Relaxed point defects in ScMgAl2 (P4/mmm)

Each is one defect in a periodic cell, named by the atoms that it adds and removes. Nearby atoms may have rearranged, and its site needn't be the most stable one. Unless it was free, the lattice is the bulk crystal's, which may come from another functional.

One interstitial N atom (Al32Mg16NSc16), relaxed in r2SCAN with the lattice free:
65
Lattice="-8.4641 0 -8.3147 0 -8.4773 -8.3147 -16.9282 -16.9545 -16.6294" pbc="T T T"
Al -21.161 -23.323 -27.108
Mg -19.027 -23.323 -24.995
Sc -21.161 -21.216 -25.027
Mg -23.274 -19.084 -24.962
Mg -19.049 -19.084 -24.962
Sc -21.161 -16.952 -24.896
Al -16.926 -23.323 -22.892
Al -19.055 -21.209 -22.894
Al -14.846 -21.176 -22.887
Al -16.929 -19.084 -22.885
Al -19.012 -16.992 -22.887
Al -21.161 -14.846 -22.816
Sc -16.928 -21.206 -20.805
Mg -14.822 -19.061 -20.805
Sc -16.931 -16.963 -20.805
N -21.161 -14.846 -20.805
Mg -19.01 -14.846 -20.805
Mg -14.818 -14.846 -20.805
Al -16.929 -19.084 -18.724
Al -12.697 -19.036 -18.712
Al -19.012 -16.992 -18.722
Al -14.804 -16.959 -18.715
Al -10.59 -16.959 -18.715
Al -16.933 -14.846 -18.717
Al -12.697 -14.846 -18.689
Al -19.012 -12.699 -18.722
Al -14.804 -12.732 -18.715
Al -10.59 -12.732 -18.715
Al -12.697 -10.655 -18.712
Mg -14.832 -14.846 -16.614
Mg -10.563 -14.846 -16.614
Sc -16.929 -12.714 -16.647
Sc -12.697 -12.739 -16.582
Mg -14.81 -10.607 -16.647
Mg -10.585 -10.607 -16.647
Sc -16.929 -8.5 -16.647
Al -8.469 -14.846 -14.578
Al -10.548 -12.699 -14.573
Al -12.697 -10.559 -14.583
Al -8.465 -10.607 -14.57
Al -14.804 -8.482 -14.58
Al -10.59 -8.482 -14.58
Al -6.382 -8.515 -14.573
Sc -12.697 -12.702 -12.49
Sc -8.467 -12.729 -12.49
Mg -10.572 -10.583 -12.49
Mg -6.358 -10.631 -12.49
Sc -12.697 -8.47 -12.49
Sc -8.463 -8.485 -12.49
Mg -10.577 -6.368 -12.49
Mg -6.385 -6.368 -12.49
Sc -12.697 -4.266 -12.49
Al -8.465 -10.607 -10.41
Al -6.382 -8.515 -10.407
Al -8.462 -6.368 -10.402
Al -6.382 -4.221 -10.407
Sc -4.233 -8.475 -8.398
Mg -6.368 -6.368 -8.366
Sc -8.465 -4.237 -8.333
Sc -8.465 -0.022 -8.333
Al -4.233 -6.368 -6.291
Al -6.34 -4.255 -6.265
Al -4.233 -2.178 -6.268
Mg -2.108 -2.153 -4.175
Sc -4.233 -0.034 -4.175

One interstitial C atom (Al32CMg16Sc16), relaxed in r2SCAN with the lattice free:
65
Lattice="-8.4696 0 -8.3291 0 -8.4913 -8.3291 -16.9391 -16.9826 -16.6582" pbc="T T T"
Mg -23.304 -23.353 -29.188
Al -19.069 -25.47 -27.08
Al -21.175 -23.353 -27.101
Al -23.281 -21.236 -27.08
Al -19.069 -21.236 -27.08
Al -21.175 -19.154 -27.09
Sc -16.951 -21.226 -24.987
Mg -19.046 -19.125 -24.987
Sc -21.175 -17.028 -24.987
Al -14.863 -21.19 -22.895
Al -16.94 -19.107 -22.896
Al -19.018 -17.025 -22.895
Al -14.812 -16.979 -22.893
Al -16.942 -14.861 -22.9
Sc -21.175 -16.974 -20.879
Mg -19.046 -14.861 -20.859
Sc -16.94 -21.22 -20.822
Mg -14.823 -19.107 -20.822
Sc -16.94 -16.994 -20.822
Sc -12.706 -16.974 -20.766
Mg -14.834 -14.861 -20.786
Sc -12.706 -12.749 -20.766
Al -16.94 -19.107 -18.748
Al -14.863 -17.024 -18.749
Al -16.939 -14.861 -18.744
Al -12.706 -14.861 -18.672
Al -14.863 -12.698 -18.749
Mg -14.88 -14.861 -16.658
C -12.706 -14.861 -16.658
Mg -10.531 -14.861 -16.658
Sc -12.706 -12.695 -16.658
Mg -14.835 -10.598 -16.658
Mg -10.576 -10.598 -16.658
Sc -16.93 -8.497 -16.658
Sc -8.482 -8.497 -16.658
Al -12.706 -14.861 -14.644
Al -10.549 -12.698 -14.566
Al -6.342 -12.744 -14.564
Al -12.706 -10.569 -14.555
Al -8.471 -10.616 -14.567
Al -10.6 -8.487 -14.564
Al -6.393 -8.533 -14.566
Al -8.47 -6.37 -14.571
Al -12.706 -6.37 -14.544
Sc -12.706 -12.749 -12.55
Sc -8.471 -12.729 -12.493
Mg -10.588 -10.616 -12.493
Mg -6.353 -10.616 -12.493
Sc -8.471 -8.503 -12.493
Mg -10.577 -6.37 -12.457
Al -8.471 -10.616 -10.419
Al -4.236 -10.569 -10.431
Al -10.549 -8.533 -10.42
Al -6.342 -8.487 -10.422
Al -8.472 -6.37 -10.415
Al -10.549 -4.207 -10.42
Sc -4.236 -8.483 -8.329
Mg -6.35 -6.37 -8.329
Mg -2.122 -6.37 -8.329
Sc -4.236 -4.257 -8.329
Sc -8.46 -4.243 -8.329
Mg -6.365 -2.143 -8.329
Al -2.13 -4.253 -6.235
Al -4.236 -2.171 -6.226
Mg -2.119 -2.125 -4.164

One interstitial H atom (Al32HMg16Sc16), relaxed in r2SCAN with the lattice free:
65
Lattice="-8.4436 0 -8.3515 0 -8.4517 -8.3515 -16.8872 -16.9034 -16.7031" pbc="T T T"
Mg -23.206 -23.21 -29.223
Al -21.089 -23.228 -27.151
Al -23.206 -21.12 -27.155
Mg -18.977 -23.236 -25.064
Sc -21.087 -21.12 -25.064
Mg -18.991 -18.995 -25.064
H -23.206 -16.89 -24.723
Al -16.872 -23.217 -22.97
Al -18.984 -21.116 -22.978
Al -21.096 -19.014 -22.97
Al -16.877 -19.001 -22.979
Al -18.984 -16.89 -22.981
Sc -16.876 -21.111 -20.886
Mg -18.984 -19.003 -20.888
Mg -14.762 -19.007 -20.901
Sc -21.09 -16.89 -20.895
Sc -16.877 -16.89 -20.894
Mg -18.984 -14.777 -20.888
Mg -14.762 -14.773 -20.901
Al -14.762 -16.89 -18.859
Al -16.869 -18.999 -18.8
Al -12.656 -18.999 -18.8
Al -18.975 -16.89 -18.8
Al -16.869 -14.781 -18.8
Al -12.656 -14.781 -18.8
Al -18.984 -12.664 -18.799
Al -14.762 -12.66 -18.803
Sc -16.831 -16.89 -16.702
Sc -12.694 -16.89 -16.702
Mg -10.547 -14.784 -16.713
Mg -14.762 -14.714 -16.724
Sc -16.881 -12.659 -16.712
Sc -12.644 -12.659 -16.712
Mg -14.762 -10.554 -16.715
Mg -10.534 -10.544 -16.713
Al -12.653 -14.766 -14.619
Al -8.434 -14.779 -14.628
Al -14.762 -12.661 -14.62
Al -10.541 -12.664 -14.626
Al -8.428 -10.562 -14.619
Al -12.648 -10.549 -14.628
Al -14.762 -8.438 -14.631
Al -10.541 -8.438 -14.629
Al -6.319 -8.438 -14.527
Sc -12.649 -12.66 -12.535
Sc -8.433 -12.669 -12.535
Mg -10.541 -10.551 -12.537
Mg -6.319 -10.57 -12.52
Sc -12.648 -8.438 -12.543
Sc -8.435 -8.438 -12.543
Mg -10.541 -6.325 -12.537
Al -6.319 -8.438 -10.459
Al -8.436 -10.551 -10.448
Al -4.201 -10.551 -10.448
Al -10.55 -8.438 -10.448
Al -8.436 -6.325 -10.448
Al -10.541 -4.212 -10.448
Sc -8.428 -8.438 -8.366
Sc -4.209 -8.438 -8.366
Mg -6.319 -6.322 -8.363
Sc -8.438 -4.217 -8.361
Mg -6.319 -2.162 -8.373
Al -4.204 -6.327 -6.276
Al -6.319 -4.216 -6.268
Sc -4.205 -4.217 -4.183

One interstitial He atom (Al32HeMg16Sc16), relaxed in r2SCAN with the lattice free:
65
Lattice="-8.4755 0 -8.3585 0 -8.4748 -8.3585 -16.951 -16.9495 -16.717" pbc="T T T"
Al -21.168 -19.07 -27.165
Mg -19.09 -23.307 -25.119
Sc -16.949 -21.189 -25.058
Mg -23.307 -19.091 -25.119
Mg -19.069 -19.07 -25.062
Sc -21.188 -16.951 -25.06
Al -16.94 -19.05 -22.985
Al -19.05 -16.941 -22.986
He -23.307 -14.832 -22.985
Al -20.99 -14.833 -22.985
Al -16.954 -14.832 -22.985
Sc -16.95 -21.189 -20.912
Mg -19.069 -19.07 -20.909
Mg -14.831 -19.049 -20.852
Sc -21.188 -16.951 -20.912
Sc -16.946 -16.947 -20.888
Sc -12.716 -16.947 -20.888
Mg -19.048 -14.833 -20.852
Mg -14.831 -14.833 -20.901
Sc -16.946 -12.718 -20.888
Sc -12.716 -12.718 -20.888
Al -14.831 -16.947 -18.804
Al -16.946 -14.832 -18.804
Al -12.716 -14.832 -18.804
Al -19.069 -12.694 -18.806
Al -14.831 -12.718 -18.804
Al -16.969 -10.595 -18.806
Al -12.693 -10.595 -18.806
Mg -14.831 -14.833 -16.77
Mg -10.572 -14.833 -16.76
Mg -14.831 -10.574 -16.76
Sc -12.713 -12.715 -16.7
Mg -10.594 -10.595 -16.703
Sc -8.474 -8.476 -16.701
Al -10.574 -12.724 -14.627
Al -14.831 -12.516 -14.626
Al -12.722 -10.576 -14.627
Al -8.464 -10.614 -14.627
Al -14.831 -8.48 -14.627
Al -10.612 -8.467 -14.627
Al -12.708 -6.358 -14.627
Al -8.672 -6.358 -14.627
Sc -12.713 -12.714 -12.553
Mg -10.593 -10.595 -12.551
Sc -8.474 -8.476 -12.553
Mg -6.356 -10.616 -12.494
Mg -10.614 -6.358 -12.494
Mg -6.356 -6.357 -12.484
Al -10.593 -8.496 -10.448
Al -6.356 -8.472 -10.45
Al -8.47 -6.358 -10.45
Al -4.241 -6.358 -10.45
Al -10.594 -4.22 -10.447
Al -6.356 -4.243 -10.45
Al -8.494 -2.12 -10.448
Sc -8.471 -8.473 -8.366
Sc -4.241 -8.473 -8.366
Mg -6.356 -6.358 -8.352
Sc -8.471 -4.243 -8.366
Sc -4.241 -4.243 -8.366
Al -6.356 -4.234 -6.268
Al -2.137 -4.249 -6.268
Al -4.247 -2.14 -6.269
Al -6.356 -0.199 -6.269
Al -2.118 -0.021 -2.089

One interstitial F atom (Al32FMg16Sc16), relaxed in r2SCAN with the lattice free:
65
Lattice="0.0009 8.4682 8.3836 8.4685 0 -8.3827 -16.9371 16.9363 16.7655" pbc="T T T"
Mg 6.36 2.115 -4.222
Al 4.272 2.115 -2.235
Al 6.328 4.248 -2.107
Mg 1.968 2.115 -0.095
Sc 4.228 4.266 -0.013
Mg 2.112 6.358 -0.026
Mg 6.349 6.351 0.005
Al 2.06 4.308 2.133
Al 0.009 6.353 2.092
Al 4.225 6.363 2.079
Al 2.112 8.462 2.08
Al 6.347 8.471 2.078
Al -0.009 10.584 2.101
Sc -0.021 4.247 4.196
Mg -2.116 6.357 4.165
Mg 2.106 6.364 4.205
Sc 0.007 8.468 4.186
Sc 4.24 8.458 4.152
Mg 2.117 10.584 4.159
Mg -2.065 10.584 4.265
Al -4.23 6.338 6.272
Al -0.012 6.352 6.278
Al -2.114 8.445 6.283
Al 2.132 8.481 6.272
Al -4.246 10.584 6.26
Al -0.011 10.584 6.263
Al -2.114 12.723 6.283
Al 2.132 12.686 6.272
Sc -4.239 8.467 8.358
Mg -6.365 10.584 8.378
Mg -2.108 10.584 8.361
Sc -4.239 12.7 8.358
Sc -0.002 12.718 8.377
Mg -6.357 14.809 8.356
Mg -2.119 14.816 8.387
Sc -4.241 16.901 8.37
Al -4.234 10.584 10.437
Al -6.357 12.705 10.463
Al -2.122 12.696 10.461
Al -8.459 14.814 10.475
Al -4.243 14.804 10.462
Al -6.408 16.859 10.516
Al -2.123 16.976 10.483
Al -4.12 19.052 10.778
Sc -4.228 12.709 12.534
Mg -10.585 14.81 12.548
Mg -6.38 19.052 12.548
Sc -8.462 12.699 12.568
Mg -6.362 14.803 12.588
Sc -8.49 16.92 12.578
Sc -4.246 16.906 12.579
Al -12.699 14.829 14.654
Al -8.481 14.815 14.661
Al -10.609 16.919 14.659
Al -6.366 16.944 14.66
Al -8.451 19.052 14.653
Al -6.366 21.16 14.66
Mg -10.497 19.052 16.685
Sc -8.472 16.927 16.755
Sc -8.472 21.177 16.755
Sc -8.47 25.385 16.76
F -13.123 19.052 17.395
Al -16.921 19.052 18.86
Al -10.591 21.128 18.865
Sc -12.715 21.197 20.961

One interstitial O atom (Al32Mg16OSc16), relaxed in r2SCAN with the lattice free:
65
Lattice="8.4705 0 8.3286 0 8.4595 8.3286 16.941 -16.919 16.6573" pbc="T T T"
Al 4.288 -2.115 6.234
Mg 6.385 -2.128 8.321
Sc 4.277 -0.004 8.321
Al 8.531 -6.35 10.408
Al 8.511 -2.142 10.414
Al 6.369 -0.004 10.412
Al 4.291 2.109 10.408
Sc 8.531 -0.004 12.441
Mg 10.646 -6.322 12.488
Sc 8.517 -4.237 12.49
Mg 10.646 -2.144 12.474
Mg 6.41 2.109 12.488
Sc 4.304 4.222 12.49
Al 10.646 -0.004 14.54
Al 12.77 -10.59 14.567
Al 12.77 -6.337 14.567
Al 10.646 -4.242 14.558
Al 8.533 -2.115 14.563
Al 8.533 2.108 14.563
Al 6.411 4.226 14.571
Mg 14.907 -10.588 16.65
Mg 14.907 -6.339 16.65
Sc 12.76 -4.249 16.65
Mg 10.646 -2.134 16.65
Mg 10.646 2.126 16.65
Sc 8.531 4.241 16.65
Sc 12.806 -8.463 16.658
Sc 8.544 -0.004 16.65
Al 16.982 -14.784 18.742
Al 17.001 -10.577 18.736
Al 14.922 -8.463 18.74
Al 12.78 -6.325 18.742
Al 14.881 -4.234 18.733
Al 12.761 -2.117 18.736
Al 10.646 4.237 18.742
Al 10.646 -0.004 18.753
Mg 19.116 -14.783 20.802
Sc 16.987 -12.69 20.818
Mg 19.116 -10.604 20.817
Mg 14.881 -6.351 20.817
Sc 12.775 -4.23 20.818
Mg 14.881 -2.117 20.817
Sc 17 -8.463 20.851
Sc 12.762 -0.004 20.851
Al 19.116 -8.463 22.838
Al 21.229 -14.811 22.892
Al 19.116 -12.685 22.886
Al 16.992 -10.59 22.896
Al 16.992 -6.337 22.896
Al 14.881 -4.234 22.899
Al 14.922 -0.004 22.89
Mg 23.326 -14.799 24.978
Sc 21.231 -12.678 24.978
Mg 19.116 -10.602 24.976
Sc 16.956 -8.463 24.987
Mg 19.116 -6.325 24.976
Sc 17.002 -4.249 24.978
O 19.116 -8.463 25.073
Al 23.352 -12.693 27.061
Al 21.251 -10.602 27.071
Al 19.116 -8.463 27.091
Al 19.116 -4.245 27.07
Mg 23.352 -10.576 29.146
Sc 21.231 -8.463 29.098
Al 23.311 -8.463 31.218

One interstitial B atom (Al32BMg16Sc16), relaxed in r2SCAN with the lattice free:
65
Lattice="-8.4454 0 -8.4134 0 -8.4454 -8.4135 -16.8908 -16.8908 -16.8269" pbc="T T T"
Al -21.11 -23.212 -27.343
Al -23.218 -21.104 -27.343
Al -19.003 -21.104 -27.343
Mg -19.008 -23.207 -25.281
Mg -23.213 -19.002 -25.281
Sc -21.11 -21.104 -25.235
Mg -19.006 -19 -25.222
Al -16.888 -23.181 -23.137
Al -16.888 -19.001 -23.137
Al -23.188 -16.882 -23.137
Al -19.007 -16.882 -23.137
Mg -19.006 -19 -21.051
Mg -14.77 -19 -21.051
Mg -19.006 -14.763 -21.051
Mg -14.77 -14.763 -21.051
Sc -16.888 -16.882 -21.029
Al -16.888 -19.03 -18.966
Al -19.037 -16.882 -18.966
Al -14.739 -16.882 -18.966
Al -16.888 -14.733 -18.966
Al -12.665 -18.997 -18.93
Al -10.591 -16.882 -18.894
Al -12.665 -14.767 -18.93
Al -14.773 -12.659 -18.93
Al -10.557 -12.659 -18.93
Al -16.888 -10.585 -18.894
Sc -16.888 -16.882 -17.002
Mg -14.768 -14.762 -16.868
Mg -10.562 -10.556 -16.868
Sc -12.675 -16.882 -16.827
Mg -10.56 -14.763 -16.809
Sc -16.888 -12.669 -16.827
Sc -12.665 -12.659 -16.822
Mg -14.77 -10.554 -16.809
Al -12.704 -14.762 -14.723
Al -8.442 -14.762 -14.723
Al -14.768 -12.698 -14.723
Al -10.562 -12.62 -14.723
Al -12.626 -10.556 -14.723
Al -8.442 -10.582 -14.723
Al -14.768 -8.436 -14.723
Al -10.588 -8.436 -14.723
B -8.442 -8.436 -14.723
Sc -12.665 -12.659 -12.625
Sc -8.442 -12.649 -12.62
Mg -10.562 -10.556 -12.578
Mg -6.322 -10.556 -12.578
Sc -12.655 -8.436 -12.62
Sc -4.23 -8.436 -12.62
Mg -10.562 -6.316 -12.578
Mg -6.322 -6.316 -12.578
Sc -8.442 -4.224 -12.619
Sc -8.442 -8.436 -12.445
Al -4.22 -10.551 -10.516
Al -6.293 -8.436 -10.48
Al -8.442 -6.287 -10.48
Sc -8.442 -8.436 -8.418
Sc -4.209 -8.436 -8.413
Mg -6.324 -6.318 -8.395
Sc -8.442 -4.203 -8.413
Al -4.181 -6.317 -6.31
Al -2.117 -4.252 -6.31
Al -6.323 -4.175 -6.31
Al -4.258 -2.11 -6.31
Sc -4.22 -4.214 -4.211

One interstitial S atom (Al32Mg16SSc16), relaxed in r2SCAN with the lattice free:
65
Lattice="-8.4626 0 -8.4492 8.4626 8.4626 0 16.9253 -16.9254 16.8983" pbc="T T T"
Al -6.344 -0.046 -6.457
Al -4.183 2.115 -6.457
Mg -2.101 2.115 -4.286
Mg 2.118 6.334 -4.286
Mg -2.113 -2.117 -4.218
Mg 2.118 2.115 -4.199
Sc 0.008 4.224 -4.231
Al -0.019 -2.106 -2.116
Al -2.102 -0.023 -2.116
Al 2.118 -0.036 -2.123
Al 4.269 2.115 -2.123
Al 6.339 4.252 -2.116
Al 4.256 6.335 -2.116
Mg 2.118 2.115 -0.058
Sc 4.247 -4.219 0.003
Sc 0.002 -0.001 -0.009
Sc 4.234 -0.001 -0.009
Sc 8.452 -0.014 0.003
Sc 4.234 4.23 -0.009
Sc 8.452 4.243 0.003
Mg 6.35 6.346 -0.013
Mg 2.118 -6.348 0.085
Mg 2.118 -2.095 0.05
Mg 6.328 2.115 0.05
Al 4.23 -6.348 2.13
Al 6.365 -4.196 2.122
Al 4.27 -2.101 2.122
Al 8.429 -2.132 2.122
Al 6.334 -0.038 2.122
Al 10.581 0.002 2.13
Al 8.469 2.115 2.13
Al 10.581 4.227 2.13
Mg 6.35 -10.579 4.231
Sc 4.228 -8.458 4.218
Sc 8.592 -8.337 4.24
Mg 6.337 -6.348 4.163
Sc 8.592 -4.359 4.24
Sc 12.57 -4.359 4.24
Sc 4.228 -4.238 4.218
Mg 10.581 -2.104 4.163
Sc 8.471 0.005 4.218
Mg 10.581 -6.348 5.682
Al 6.361 -12.673 6.333
Al 8.443 -10.59 6.333
Al 12.718 -2.106 6.333
Al 14.801 -0.023 6.333
Al 10.581 -8.837 6.419
Al 8.092 -6.348 6.419
Al 13.07 -6.348 6.419
Al 10.581 -3.859 6.419
Sc 8.465 -12.695 8.44
Mg 14.812 -2.117 8.437
Mg 10.581 -10.601 8.499
Sc 12.709 -8.476 8.452
Mg 14.834 -6.348 8.499
Al 10.581 -12.65 10.442
Al 16.882 -6.348 10.442
Al 14.797 -12.658 10.571
Al 12.733 -10.595 10.571
Al 16.891 -10.564 10.571
Al 14.828 -8.5 10.571
S 19.043 -6.348 11.793
Sc 21.033 -8.337 12.689
Al 16.893 -14.811 14.775
Al 19.043 -12.66 14.775
